Relaxed structures from a DFT study of the intrinsic stacking fault on (111) in a random zinc-blende Ga0.5In0.5As alloy

They can include metastable forms and reference structures, such as a clean host or a free molecule. Learned potentials proposed many of the starting structures, and made any amorphous part.

The alloy (72 As, 36 Ga and 36 In atoms), relaxed in r2SCAN:
144
Lattice="12.4924 -7.2125 0 0 14.425 0 0 -2.4042 20.4267" pbc="T T T"
Ga 0.018 11.991 0.35
In 8.355 -2.419 0.448
Ga 2.05 1.203 0.426
In 6.149 1.209 0.431
In 10.476 1.22 0.406
Ga 0.034 4.807 0.436
Ga 8.358 4.826 0.411
Ga 2.064 8.425 0.387
Ga 4.069 12.02 0.369
In 10.452 -6.003 0.456
In 4.127 4.809 0.468
In 6.258 8.416 0.483
As 4.158 -2.418 2.827
As 12.452 4.779 2.809
As 2.041 1.396 2.912
As 8.217 4.844 2.886
As 2.106 8.3 2.863
As 10.364 1.015 3.012
As 6.067 1.247 3.048
As 0.028 4.849 2.964
As 10.447 -5.875 3.083
As 8.447 -2.506 3.071
As 4.174 4.852 3.104
As 6.434 8.358 3.094
In 2.057 -1.122 3.713
Ga 12.484 -4.695 3.794
In 12.477 2.341 3.788
In 8.288 2.385 3.838
Ga 4.087 2.481 3.813
Ga 2.098 6.015 3.784
In 10.363 6.022 3.821
In 4.221 9.569 3.805
Ga 8.401 -4.817 3.94
Ga 10.44 -1.299 3.859
In 6.275 -1.246 3.858
Ga 6.258 6.018 3.853
As 12.368 -4.706 6.272
As 10.333 -1.297 6.349
As 2.063 -1.159 6.334
As 4.145 2.424 6.255
As 6.29 6.101 6.338
As 2.196 6.185 6.262
As 8.367 -4.843 6.419
As 12.375 2.474 6.396
As 4.319 9.614 6.44
As 6.378 -1.328 6.491
As 8.411 2.275 6.462
As 10.241 5.901 6.458
In 12.383 -7.183 7.204
Ga 10.361 -3.609 7.221
In 4.236 -0.003 7.226
In 12.452 -0.005 7.229
In 6.278 3.609 7.216
In 2.045 3.71 7.153
Ga 8.302 7.234 7.225
Ga 4.262 7.263 7.157
In 2.099 10.808 7.192
Ga 6.359 -3.674 7.29
Ga 8.369 -0.075 7.261
Ga 10.352 3.558 7.262
As 4.31 7.284 9.645
As 10.391 -3.591 9.737
As 10.389 3.445 9.718
As 8.327 7.29 9.708
As 12.338 -7.143 9.827
As 6.406 -3.668 9.775
As 8.338 -0.044 9.761
As 4.279 0.097 9.84
As 6.236 3.483 9.833
As 1.952 3.755 9.773
As 2.085 10.848 9.778
As 12.379 -0.055 9.857
Ga 10.321 -5.945 10.572
In 4.244 -2.405 10.621
Ga 8.376 -2.391 10.588
Ga 12.394 -2.397 10.592
Ga 10.353 1.144 10.61
In 2.049 1.272 10.609
In 2.109 8.382 10.63
Ga 6.312 8.411 10.595
Ga 6.334 1.173 10.66
In 8.345 4.81 10.656
In 12.429 4.785 10.687
In 4.166 4.86 10.661
As 10.264 -6.065 13.057
As 12.486 -2.387 13.056
As 8.298 -2.246 13.083
As 10.337 1.269 13.102
As 6.272 8.29 13.122
As 4.026 -2.464 13.23
As 2.067 1.189 13.209
As 6.345 1.28 13.163
As 12.484 4.625 13.321
As 8.386 4.822 13.308
As 4.289 4.884 13.289
As 2.205 8.419 13.264
In 6.227 -3.628 13.998
In 10.376 -3.602 14.009
Ga 8.364 0.085 13.964
Ga 10.392 3.548 14.047
Ga 6.318 3.641 13.994
Ga 8.321 7.2 14.018
In 12.414 -7.258 14.05
In 4.202 -0.002 14.109
In 12.473 0.031 14.08
In 2.095 3.636 14.077
Ga 4.218 7.234 14.051
Ga 2.088 10.734 14.1
As 8.465 0.057 16.457
As 10.466 3.445 16.516
As 6.223 3.616 16.45
As 4.062 7.278 16.521
As 8.46 7.322 16.519
As 6.13 -3.488 16.626
As 2.161 10.714 16.584
As 12.475 -7.142 16.684
As 10.528 -3.639 16.654
As 4.019 -0.057 16.75
As 1.962 3.523 16.703
As 0.006 7.164 16.749
In 8.356 -2.383 17.413
In 6.27 1.177 17.409
In 4.113 4.823 17.423
In 8.38 4.802 17.358
In 6.236 8.448 17.431
Ga 10.474 -5.963 17.454
Ga 4.072 -2.426 17.483
Ga 2.006 1.19 17.523
Ga 10.443 1.171 17.453
Ga 0.018 4.78 17.519
Ga 2.061 8.391 17.468
In 0.038 11.985 17.46
As 10.522 -5.953 19.925
As 10.418 1.314 19.949
As 4.007 -2.461 19.967
As 8.313 -2.367 20.015
As 1.988 1.125 20.001
As 6.342 1.285 20.021
As 0.114 4.737 19.986
As 8.349 4.73 19.988
As 4.075 4.876 20.041
As 2.055 8.38 19.974
As 6.131 8.481 20.046
As 0.1 11.94 20.089

The alloy (72 As, 36 Ga and 36 In atoms), relaxed in r2SCAN:
144
Lattice="12.4924 -7.2125 0 0 14.425 0 2.0821 1.2021 20.4273" pbc="T T T"
Ga 12.514 4.777 0.346
In 8.351 -2.428 0.447
Ga 12.526 -2.405 0.435
Ga 2.051 1.204 0.424
In 6.147 1.225 0.425
In 10.48 1.223 0.4
Ga 8.351 4.826 0.415
Ga 2.062 8.429 0.388
In 10.456 8.418 0.449
Ga 4.077 12.019 0.368
In 4.125 4.815 0.48
In 6.259 8.428 0.491
As 12.448 4.769 2.804
As 4.163 12.004 2.824
As 2.04 1.393 2.909
As 8.214 4.835 2.892
As 2.103 8.294 2.867
As 12.518 -2.365 2.963
As 10.369 1.011 3.01
As 6.062 1.251 3.042
As 8.443 -2.514 3.07
As 4.175 4.855 3.115
As 6.431 8.358 3.1
As 10.447 8.543 3.076
In 2.052 13.296 3.696
Ga 12.482 -4.698 3.781
In 12.48 2.337 3.801
In 8.288 2.373 3.84
Ga 4.083 2.484 3.814
Ga 2.096 6.011 3.797
In 10.362 6.019 3.821
In 4.215 9.568 3.804
Ga 10.436 -1.303 3.857
In 6.278 -1.239 3.852
Ga 6.264 6.019 3.862
Ga 8.403 9.602 3.937
As 12.366 -4.698 6.254
As 4.145 2.434 6.254
As 6.305 6.108 6.35
As 2.201 6.178 6.281
As 2.048 13.262 6.313
As 10.33 -1.3 6.351
As 12.392 2.472 6.412
As 4.318 9.62 6.436
As 8.369 9.582 6.413
As 6.377 -1.313 6.485
As 8.421 2.262 6.465
As 10.248 5.905 6.461
Ga 10.36 -3.615 7.213
In 4.213 -0.004 7.19
In 12.448 -0.015 7.236
In 6.292 3.607 7.204
In 2.036 3.696 7.17
Ga 8.319 7.243 7.247
Ga 4.273 7.268 7.16
In 12.386 7.261 7.192
In 2.111 10.821 7.217
Ga 8.373 -0.086 7.291
Ga 10.358 3.555 7.253
Ga 6.361 10.763 7.261
As 4.328 7.29 9.643
As 10.391 -3.61 9.728
As 10.389 3.443 9.703
As 8.353 7.306 9.741
As 6.405 10.769 9.735
As 8.336 -0.069 9.807
As 4.235 0.083 9.796
As 6.246 3.465 9.817
As 1.925 3.711 9.796
As 12.349 7.311 9.813
As 2.101 10.867 9.809
As 12.364 -0.077 9.866
Ga 8.382 -2.447 10.609
Ga 12.37 -2.422 10.612
Ga 6.28 1.138 10.609
Ga 10.355 1.157 10.63
In 4.155 4.838 10.583
In 8.346 4.806 10.642
In 12.416 4.821 10.636
In 2.101 8.375 10.582
Ga 6.331 8.451 10.581
Ga 10.361 8.491 10.639
In 4.279 12.034 10.644
In 2.052 1.239 10.706
As 8.363 -2.524 13.127
As 12.349 -2.484 13.086
As 6.117 1.139 13.085
As 10.369 1.372 13.117
As 6.368 8.475 13.096
As 4.142 4.806 13.187
As 2.105 8.433 13.195
As 10.442 8.43 13.166
As 2.083 1.02 13.332
As 8.413 4.899 13.283
As 12.415 4.872 13.259
As 4.293 12.035 13.27
Ga 10.396 -3.648 14
In 8.287 -0.011 13.984
In 12.447 -0.01 14.022
Ga 10.428 3.687 14.046
Ga 12.451 7.19 14.042
Ga 8.381 7.287 13.956
Ga 6.304 10.808 13.989
Ga 4.202 -0.069 14.073
In 2.017 3.559 14.065
In 6.254 3.575 14.086
In 4.237 7.239 14.088
In 2.091 10.867 14.145
As 8.301 7.258 16.421
As 10.539 -3.503 16.504
As 10.536 3.657 16.519
As 12.531 7.082 16.516
As 6.14 10.863 16.474
As 4.254 -0.095 16.565
As 8.196 0.12 16.614
As 12.602 -0.034 16.667
As 6.092 3.537 16.734
As 2.071 3.685 16.693
As 4.071 7.128 16.711
As 2.093 10.783 16.794
In 8.305 -2.379 17.397
In 10.424 1.207 17.436
In 8.328 4.81 17.386
In 6.205 8.439 17.446
In 10.448 8.421 17.376
Ga 12.552 -2.359 17.453
In 2.125 1.169 17.451
Ga 6.151 1.181 17.494
Ga 4.098 4.795 17.528
Ga 12.52 4.8 17.46
Ga 2.108 8.382 17.514
Ga 4.161 12.003 17.458
As 12.603 -2.35 19.924
As 8.213 -2.337 20.021
As 6.092 1.148 19.973
As 10.391 1.235 20.034
As 4.074 4.734 20.005
As 8.414 4.907 20.007
As 12.497 4.929 19.954
As 2.2 8.341 19.983
As 10.425 8.338 20
As 4.148 11.991 19.969
As 2.188 1.12 20.083
As 6.16 8.489 20.058

The alloy (72 As, 36 Ga and 36 In atoms), relaxed in r2SCAN:
144
Lattice="12.4924 -7.2125 0 0 14.425 0 -2.0821 1.2021 20.4266" pbc="T T T"
In 8.359 -2.428 0.444
Ga 2.046 1.206 0.426
In 6.147 1.214 0.422
In 10.486 1.23 0.402
Ga 0.033 4.81 0.441
Ga 8.355 4.822 0.416
Ga 2.063 8.428 0.383
Ga 0.018 11.997 0.355
Ga 4.076 12.021 0.362
In 10.456 -5.997 0.463
In 4.124 4.808 0.475
In 6.252 8.419 0.475
As -0.038 11.99 2.813
As 4.166 12 2.821
As 2.04 1.391 2.911
As 8.216 4.835 2.89
As 2.107 8.294 2.86
As 10.376 1.014 3.012
As 6.069 1.246 3.04
As 0.03 4.849 2.966
As 10.452 -5.877 3.087
As 8.449 -2.51 3.069
As 4.178 4.845 3.111
As 6.435 8.356 3.087
In 2.065 -1.128 3.709
In 8.293 2.375 3.84
Ga -0.006 2.52 3.793
Ga 4.085 2.471 3.812
Ga 2.103 6.011 3.788
In 10.359 6.02 3.818
In -0.007 9.554 3.797
In 4.219 9.562 3.799
Ga 8.403 -4.819 3.934
Ga 10.44 -1.301 3.862
In 6.276 -1.243 3.854
Ga 6.26 6.02 3.854
As 2.06 -1.161 6.33
As 4.137 2.41 6.254
As -0.124 2.519 6.266
As 6.293 6.112 6.342
As 2.202 6.182 6.267
As 10.327 -1.299 6.357
As 4.308 9.61 6.433
As 8.363 9.586 6.41
As -0.109 9.691 6.406
As 6.365 -1.319 6.489
As 8.412 2.271 6.465
As 10.232 5.905 6.454
Ga 10.358 -3.616 7.224
In 6.27 3.61 7.183
In 2.049 3.707 7.16
In -0.036 7.204 7.221
Ga 8.304 7.249 7.236
Ga 4.264 7.263 7.175
In 2.107 10.815 7.215
In -0.115 14.463 7.169
Ga 8.361 -0.081 7.272
In 4.221 -0.01 7.254
Ga 10.354 3.56 7.259
Ga 6.346 10.752 7.259
As 6.389 -3.674 9.731
As 10.391 -3.62 9.745
As 10.397 3.444 9.712
As 4.319 7.283 9.67
As 8.333 7.305 9.726
As 8.326 -0.061 9.777
As 6.216 3.48 9.792
As 1.958 3.74 9.782
As -0.099 7.142 9.846
As 2.104 10.855 9.806
As -0.155 14.501 9.783
As 4.257 0.077 9.876
Ga 10.349 -5.974 10.624
Ga 8.355 -2.438 10.559
Ga 10.363 1.129 10.573
Ga 6.312 1.187 10.644
In 2.019 1.261 10.64
Ga -0.101 4.797 10.58
In 8.324 4.803 10.594
In 2.11 8.383 10.643
Ga 6.319 8.438 10.61
In 4.273 -2.425 10.688
In 4.168 4.851 10.677
In -0.06 12.027 10.656
As 8.205 -2.472 13.046
As 10.414 1.24 13.041
As -0.036 4.781 13.039
As 6.233 1.362 13.13
As 10.39 8.246 13.138
As 6.291 8.415 13.149
As 1.936 1.146 13.248
As 8.267 4.878 13.225
As 4.24 4.902 13.313
As 2.214 8.467 13.28
As 4.209 11.893 13.324
As 0.108 12.039 13.28
In 10.356 -3.671 13.999
In 4.148 0.009 14.047
In 8.322 -0.006 14.004
Ga 6.28 3.69 14.025
In 0.009 7.205 14.018
Ga 8.31 7.2 13.99
Ga 4.249 7.276 14.02
Ga 6.282 10.759 14.02
In 2.053 3.617 14.109
In 10.409 3.634 14.13
Ga 2.113 10.818 14.072
Ga -0.032 14.365 14.069
As 6.403 -3.511 16.52
As 6.38 3.664 16.504
As 8.392 7.084 16.475
As 4.167 7.263 16.471
As 1.958 10.88 16.537
As 10.411 -3.537 16.642
As 0.059 14.332 16.563
As 8.448 -0.037 16.651
As 4.04 0.139 16.665
As 1.919 3.565 16.75
As -0.118 7.116 16.661
As 10.417 3.552 16.781
In 4.157 -2.376 17.403
Ga 8.413 -2.365 17.44
In 6.282 1.22 17.44
In 4.176 4.807 17.399
Ga 8.364 4.805 17.441
In 2.02 8.423 17.421
In 6.327 8.417 17.392
Ga 1.967 1.193 17.484
Ga 10.436 1.159 17.514
Ga -0.082 4.802 17.526
In 10.445 8.393 17.46
Ga -0.031 12.011 17.476
As 8.449 -2.349 19.915
As 8.338 4.935 19.942
As 4.053 -2.338 20.026
As 1.918 1.15 19.967
As 6.238 1.238 20.037
As -0.1 4.736 20.002
As 4.253 4.898 20.015
As -1.963 8.34 19.981
As 6.272 8.336 20.011
As 1.987 8.478 20.04
As -0.028 11.995 19.979
As -1.985 15.551 20.088

The alloy (72 As, 36 Ga and 36 In atoms), relaxed in r2SCAN:
144
Lattice="12.4924 -7.2125 0 0 14.425 0 2.0821 1.2021 20.426" pbc="T T T"
Ga 4.068 12.024 0.35
Ga 2.07 1.221 0.417
In 10.483 1.219 0.373
Ga 0.063 4.826 0.425
Ga 8.346 4.815 0.412
Ga 12.507 4.792 0.379
Ga 2.064 8.436 0.4
In 8.355 -2.435 0.462
In 6.162 1.22 0.456
In 4.138 4.819 0.473
In 6.242 8.418 0.494
In 10.454 8.421 0.461
As 12.451 4.781 2.833
As 4.158 12.011 2.812
As 2.05 1.404 2.904
As 8.215 4.833 2.889
As 2.106 8.297 2.874
As 12.533 -2.359 2.952
As 10.374 1.008 2.99
As 8.448 -2.513 3.083
As 6.075 1.251 3.066
As 4.179 4.855 3.111
As 6.429 8.36 3.102
As 10.448 8.546 3.088
In 2.062 13.31 3.709
Ga 12.488 -4.691 3.778
In 12.475 2.337 3.798
In 8.306 2.375 3.844
Ga 4.089 2.483 3.818
Ga 2.101 6.013 3.798
In 10.354 6.021 3.835
In 4.215 9.577 3.801
Ga 10.448 -1.302 3.851
In 6.273 -1.247 3.858
Ga 6.263 6.019 3.856
Ga 8.402 9.603 3.948
As 12.369 -4.696 6.252
As 10.339 -1.306 6.344
As 4.147 2.419 6.257
As 6.293 6.105 6.34
As 2.192 6.174 6.279
As 2.056 13.27 6.328
As 12.373 2.473 6.409
As 4.307 9.617 6.431
As 8.362 9.578 6.427
As 6.372 -1.327 6.492
As 8.424 2.261 6.468
As 10.233 5.903 6.476
Ga 4.261 7.265 7.148
Ga 10.363 -3.619 7.22
In 4.226 -0.009 7.233
In 12.447 -0.007 7.242
In 6.289 3.606 7.191
In 2.047 3.691 7.166
In 12.38 7.261 7.186
In 2.096 10.817 7.2
Ga 8.378 -0.095 7.266
Ga 10.351 3.557 7.281
Ga 8.296 7.237 7.252
Ga 6.346 10.749 7.275
As 4.312 7.284 9.629
As 10.4 -3.614 9.739
As 10.388 3.45 9.739
As 8.314 7.296 9.746
As 8.355 -0.08 9.769
As 4.275 0.079 9.848
As 6.253 3.473 9.801
As 1.957 3.705 9.79
As 12.343 7.317 9.805
As 6.386 10.748 9.753
As 2.088 10.855 9.788
As 12.374 -0.063 9.874
Ga 8.368 -2.449 10.573
Ga 12.407 -2.415 10.58
Ga 10.347 1.146 10.632
Ga 6.348 1.156 10.597
In 4.174 4.845 10.594
In 12.43 4.833 10.637
In 2.11 8.376 10.601
Ga 6.288 8.427 10.613
Ga 10.325 8.467 10.611
In 2.057 1.229 10.685
In 8.332 4.809 10.669
In 4.251 12.01 10.652
As 12.523 -2.426 13.024
As 8.295 -2.565 13.053
As 6.388 1.215 13.06
As 10.317 1.28 13.114
As 10.263 8.336 13.105
As 6.201 8.4 13.139
As 4.295 4.879 13.198
As 2.179 8.485 13.216
As 2.111 1.066 13.299
As 8.329 4.826 13.318
As 12.458 4.953 13.253
As 4.05 11.947 13.268
Ga 8.263 9.543 13.905
In 12.428 -4.85 14.021
In 6.227 -1.228 14.035
In 10.388 -1.233 13.956
In 4.259 2.401 14.039
Ga 8.306 2.422 14.004
Ga 10.387 6.022 14.024
Ga 6.27 6.053 14.037
In 12.492 2.464 14.074
In 2.115 6.021 14.07
Ga 4.18 9.617 14.052
Ga 2.057 13.162 14.102
As 8.303 9.605 16.388
As 8.206 2.282 16.492
As 10.538 5.936 16.492
As 6.125 5.977 16.52
As 4.057 9.693 16.543
As 12.54 -4.655 16.648
As 10.544 -1.277 16.592
As 2.078 13.137 16.591
As 6.092 -1.132 16.674
As 12.604 2.449 16.716
As 4.264 2.497 16.671
As 2.106 6.045 16.706
In 8.301 -2.391 17.411
In 10.408 1.193 17.422
In 8.321 4.777 17.359
In 6.189 8.442 17.404
In 10.425 8.409 17.396
Ga 12.576 -2.346 17.484
In 2.135 1.199 17.476
Ga 6.189 1.213 17.479
Ga 4.142 4.833 17.473
Ga 12.541 4.812 17.453
Ga 2.132 8.424 17.466
Ga 4.102 12.007 17.46
As 8.212 -2.343 20.037
As 12.628 -2.338 19.954
As 6.115 1.165 19.969
As 10.386 1.221 20.031
As 4.097 4.747 19.971
As 8.413 4.886 19.993
As 12.507 4.94 19.959
As 10.416 8.333 20.021
As 2.223 8.359 19.954
As 6.146 8.49 20.032
As 4.114 11.991 19.98
As 2.196 1.133 20.111

The alloy (72 As, 36 Ga and 36 In atoms), relaxed in r2SCAN:
144
Lattice="12.4924 -7.2125 0 0 14.425 0 -2.0821 1.2021 20.4226" pbc="T T T"
In 8.367 -2.448 0.434
Ga 2.049 1.207 0.426
In 6.16 1.203 0.433
In 10.49 1.225 0.407
Ga 0.038 4.813 0.429
Ga 8.368 4.816 0.412
Ga 2.047 8.436 0.389
Ga 0.004 12.004 0.365
Ga 4.059 12.024 0.368
In 10.452 -6.003 0.482
In 4.128 4.815 0.486
In 6.256 8.427 0.482
As -0.046 11.996 2.823
As 4.154 12.004 2.825
As 2.043 1.394 2.91
As 8.221 4.837 2.889
As 2.096 8.297 2.867
As 10.374 1.015 3.015
As 0.03 4.853 2.955
As 10.447 -5.875 3.102
As 8.449 -2.516 3.063
As 6.069 1.243 3.05
As 4.173 4.849 3.121
As 6.432 8.36 3.095
In 2.058 -1.122 3.72
In 6.277 -1.251 3.849
In 8.292 2.377 3.841
Ga -0.002 2.523 3.784
Ga 4.087 2.474 3.819
Ga 2.097 6.013 3.796
In 10.357 6.022 3.836
In -0.013 9.557 3.805
In 4.212 9.565 3.801
Ga 8.397 -4.818 3.948
Ga 10.441 -1.303 3.853
Ga 6.263 6.019 3.853
As 10.338 -1.306 6.345
As 2.065 -1.153 6.342
As 4.149 2.415 6.261
As -0.113 2.52 6.255
As 6.296 6.104 6.341
As 2.198 6.178 6.278
As 4.308 9.613 6.435
As 8.361 9.582 6.425
As -0.106 9.689 6.413
As 6.377 -1.331 6.484
As 8.422 2.264 6.465
As 10.237 5.903 6.47
Ga 10.368 -3.623 7.211
In 4.241 -0.009 7.245
In 6.287 3.605 7.198
In 2.054 3.701 7.174
In -0.043 7.204 7.236
Ga 8.301 7.241 7.243
Ga 4.265 7.264 7.162
In 2.104 10.821 7.219
In -0.114 14.474 7.178
Ga 8.373 -0.092 7.261
Ga 10.357 3.555 7.266
Ga 6.343 10.75 7.281
As 4.311 7.287 9.65
As 10.399 -3.623 9.723
As 10.394 3.444 9.719
As 8.316 7.299 9.733
As 6.373 -3.667 9.761
As 8.342 -0.078 9.763
As -0.165 0.107 9.794
As 6.242 3.476 9.811
As 1.958 3.726 9.8
As 2.083 10.865 9.81
As 4.288 0.087 9.864
As -0.123 7.146 9.867
Ga 8.377 -2.453 10.545
Ga 10.318 -5.958 10.62
Ga 10.339 1.138 10.603
In 2.048 1.236 10.637
Ga 6.359 1.171 10.641
Ga -0.104 4.796 10.582
In 8.342 4.806 10.63
In 4.177 4.853 10.64
In 2.099 8.379 10.608
Ga 6.302 8.434 10.613
In -0.077 12.056 10.642
In 4.242 -2.401 10.689
As 8.335 -2.565 13.013
As -0.003 4.783 13.028
As 6.418 1.239 13.12
As 10.313 1.27 13.075
As 10.261 8.338 13.126
As 6.244 8.407 13.137
As 2.09 1.074 13.238
As 2.169 8.493 13.224
As 8.361 4.823 13.266
As 4.313 4.883 13.254
As 4.044 11.97 13.313
As -0.06 12.186 13.26
Ga 8.293 9.581 13.942
In 6.287 -1.248 14
In 10.377 -1.209 13.995
In -0.062 2.357 14.026
In 4.221 2.372 14.035
Ga 8.374 2.459 14.037
In 2.083 6.012 14.046
Ga 6.342 6.049 14.013
Ga 4.207 9.601 14.008
In -0.039 9.686 14.032
Ga 10.361 6.029 14.066
Ga 2.015 13.205 14.103
As 8.388 -4.661 16.446
As 6.38 5.927 16.483
As 4.164 9.574 16.469
As 6.396 -1.278 16.622
As 8.45 2.448 16.552
As 10.402 5.953 16.561
As 1.917 13.273 16.59
As 10.444 -1.161 16.653
As 4.051 2.272 16.656
As 0.068 2.497 16.658
As 1.936 5.941 16.666
As -0.131 9.698 16.662
Ga 8.434 -2.378 17.419
In 6.303 1.197 17.435
In 4.176 4.783 17.419
Ga 8.386 4.795 17.399
In 2.019 8.432 17.448
In 6.331 8.407 17.378
In 4.13 12.037 17.397
In 10.426 -5.996 17.454
Ga 1.988 1.183 17.47
Ga 10.419 1.205 17.46
Ga -0.065 4.81 17.513
Ga -0.074 12.035 17.464
As 8.469 -2.367 19.905
As 8.348 4.92 19.923
As -1.967 8.345 19.949
As 4.037 -2.329 20.026
As 1.927 1.153 19.965
As 6.249 1.22 20.04
As -0.088 4.736 19.998
As 4.258 4.893 20.038
As 6.272 8.334 20.007
As -0.054 12.003 19.98
As 1.982 8.492 20.067
As -1.99 15.559 20.091

The alloy (72 As, 36 Ga and 36 In atoms), relaxed in r2SCAN:
144
Lattice="12.4924 -7.2125 0 0 14.425 0 0 -2.4042 20.4242" pbc="T T T"
Ga 4.071 -2.394 0.363
Ga 2.056 1.212 0.423
In 6.157 1.191 0.425
In 10.472 1.208 0.403
Ga 0.036 4.806 0.415
Ga 8.356 4.822 0.44
Ga 2.059 8.436 0.41
Ga 0.01 12.013 0.369
In 10.442 -5.995 0.451
In 8.358 -2.449 0.464
In 4.122 4.809 0.474
In 6.261 8.429 0.47
As 4.164 -2.416 2.82
As 12.449 4.788 2.827
As 2.048 1.398 2.907
As 0.032 4.846 2.947
As 8.218 4.839 2.908
As 2.099 8.298 2.882
As 10.365 1.009 3.011
As 6.071 1.241 3.045
As 10.445 -5.874 3.08
As 8.448 -2.518 3.083
As 4.172 4.849 3.112
As 6.433 8.362 3.086
In 2.065 -1.119 3.712
Ga 12.487 -4.694 3.779
In 12.47 2.345 3.797
In 8.29 2.375 3.849
Ga 4.092 2.477 3.817
Ga 2.096 6.009 3.792
In 10.358 6.029 3.836
In 4.219 9.571 3.802
Ga 8.4 -4.825 3.949
Ga 10.445 -1.306 3.854
In 6.277 -1.246 3.86
Ga 6.257 6.023 3.852
As 12.373 -4.696 6.254
As 10.338 -1.303 6.345
As 2.066 -1.147 6.331
As 4.151 2.421 6.26
As 6.292 6.108 6.338
As 2.198 6.178 6.273
As 8.364 -4.844 6.426
As 12.376 2.477 6.406
As 4.309 9.621 6.436
As 6.376 -1.326 6.491
As 8.421 2.266 6.475
As 10.233 5.909 6.473
In 12.382 -7.169 7.181
Ga 10.366 -3.616 7.213
In 4.237 -0.004 7.243
In 12.452 -0.009 7.232
In 6.287 3.61 7.204
In 2.049 3.7 7.164
Ga 4.265 7.267 7.155
In 2.095 10.825 7.2
Ga 6.35 -3.674 7.279
Ga 8.375 -0.094 7.269
Ga 10.356 3.562 7.275
Ga 8.294 7.241 7.25
As 4.318 7.279 9.64
As 10.401 -3.616 9.727
As 10.397 3.447 9.732
As 8.311 7.295 9.742
As 12.335 -7.126 9.797
As 6.389 -3.672 9.759
As 8.348 -0.087 9.773
As 6.249 3.471 9.817
As 1.956 3.716 9.789
As 2.074 10.862 9.789
As 12.383 -0.076 9.862
As 4.284 0.077 9.859
Ga 10.326 -5.956 10.588
Ga 8.38 -2.455 10.585
Ga 12.397 -2.422 10.591
Ga 10.354 1.132 10.59
In 2.048 1.232 10.638
Ga 6.353 1.159 10.632
In 4.172 4.843 10.625
In 2.112 8.38 10.585
Ga 6.293 8.437 10.622
In 4.244 -2.422 10.651
In 8.342 4.806 10.656
In 12.423 4.831 10.682
As 0.009 4.782 13.044
As 10.277 -6.072 13.074
As 8.327 -2.568 13.07
As 6.405 1.226 13.107
As 10.334 1.264 13.054
As 2.095 1.081 13.239
As 4.296 4.884 13.235
As 6.217 8.424 13.153
As 2.182 8.498 13.197
As 4.042 -2.479 13.265
As 8.357 4.833 13.299
As 12.452 4.96 13.311
Ga 8.303 -4.886 13.934
In 12.43 -4.861 14.038
In 6.238 -1.255 14.012
In 10.394 -1.202 14.012
In 4.225 2.383 14.036
Ga 8.38 2.429 13.98
Ga 6.304 6.066 14.003
Ga 10.377 6.076 14.041
Ga 2.072 -1.218 14.088
In 12.476 2.437 14.055
In 2.089 6.039 14.051
Ga 4.171 9.617 14.068
As 8.453 -4.876 16.431
As 8.467 2.299 16.462
As 6.231 6.011 16.463
As 10.463 6.179 16.52
As 6.131 -1.316 16.638
As 2.163 -1.12 16.567
As 4.007 9.661 16.566
As 10.523 -1.156 16.672
As 4.052 2.35 16.662
As 12.476 2.316 16.692
As 0.023 2.453 16.682
As 1.94 6.09 16.675
Ga 10.473 -5.945 17.403
Ga 4.073 -2.425 17.436
In 8.357 -2.446 17.407
In 6.272 1.18 17.437
In 4.101 4.842 17.447
In 8.384 4.791 17.352
In 6.233 8.468 17.384
Ga 2.034 1.195 17.47
Ga 10.443 1.185 17.479
Ga 0.012 4.81 17.503
Ga 2.03 8.418 17.496
In 0.038 12.048 17.456
As 10.524 -5.952 19.892
As 4.004 -2.452 19.941
As 8.318 -2.409 20.018
As 1.993 1.123 19.968
As 10.416 1.317 19.979
As 0.124 4.743 19.98
As 8.346 4.717 19.989
As 2.043 8.394 20.004
As 6.129 8.496 20.014
As 6.343 1.28 20.052
As 4.067 4.885 20.068
As 0.099 11.965 20.093
